Relaxed crystal structures

YCu2Zn9 (I41/amd), relaxed in r2SCAN:
{"group": "I4_1/amd", "origin": 2, "cell": {"a": 10.337, "c": 6.602}, "sites": [["Y", "4a", 0, 0.75, 0.125], ["Cu", "8d", 0, 0, 0.5], ["Zn", "4b", 0, 0.25, 0.375], ["Zn", "32i", 0.1217, 0.0459, 0.1824]]}

ZrCu2Zn9 (I41/amd), relaxed in r2SCAN:
{"group": "I4_1/amd", "origin": 2, "cell": {"a": 10.204, "c": 6.521}, "sites": [["Zr", "4a", 0, 0.75, 0.125], ["Cu", "8d", 0, 0, 0.5], ["Zn", "4b", 0, 0.25, 0.375], ["Zn", "32i", 0.1205, 0.0478, 0.1771]]}

LaCu2Cd9 (I41/amd), relaxed in r2SCAN:
{"group": "I4_1/amd", "origin": 2, "cell": {"a": 11.572, "c": 7.37}, "sites": [["La", "4a", 0, 0.75, 0.125], ["Cu", "8d", 0, 0, 0.5], ["Cd", "4b", 0, 0.25, 0.375], ["Cd", "32i", 0.1211, 0.0508, 0.1839]]}

CaCu2Zn9 (I41/amd), relaxed in r2SCAN:
{"group": "I4_1/amd", "origin": 2, "cell": {"a": 10.385, "c": 6.682}, "sites": [["Ca", "4a", 0, 0.75, 0.125], ["Cu", "8d", 0, 0, 0.5], ["Zn", "4b", 0, 0.25, 0.375], ["Zn", "32i", 0.1222, 0.0443, 0.1859]]}

ScCu2Zn9 (I41/amd), relaxed in r2SCAN:
{"group": "I4_1/amd", "origin": 2, "cell": {"a": 10.253, "c": 6.551}, "sites": [["Sc", "4a", 0, 0.75, 0.125], ["Cu", "8d", 0, 0, 0.5], ["Zn", "4b", 0, 0.25, 0.375], ["Zn", "32i", 0.1208, 0.0469, 0.1792]]}

MgCu2Zn9 (I41/amd), relaxed in r2SCAN:
{"group": "I4_1/amd", "origin": 2, "cell": {"a": 10.344, "c": 6.594}, "sites": [["Mg", "4a", 0, 0.75, 0.125], ["Cu", "8d", 0, 0, 0.5], ["Zn", "4b", 0, 0.25, 0.375], ["Zn", "32i", 0.1214, 0.0458, 0.1831]]}

SrCu2Zn9 (I41/amd), relaxed in r2SCAN:
{"group": "I4_1/amd", "origin": 2, "cell": {"a": 10.483, "c": 6.751}, "sites": [["Sr", "4a", 0, 0.75, 0.125], ["Cu", "8d", 0, 0, 0.5], ["Zn", "4b", 0, 0.25, 0.375], ["Zn", "32i", 0.1232, 0.0439, 0.1897]]}

YCu2Zn9 (I41/amd), relaxed in PBEsol:
{"group": "I4_1/amd", "origin": 2, "cell": {"a": 10.276, "c": 6.574}, "sites": [["Y", "4a", 0, 0.75, 0.125], ["Cu", "8d", 0, 0, 0.5], ["Zn", "4b", 0, 0.25, 0.375], ["Zn", "32i", 0.1214, 0.0461, 0.1813]]}
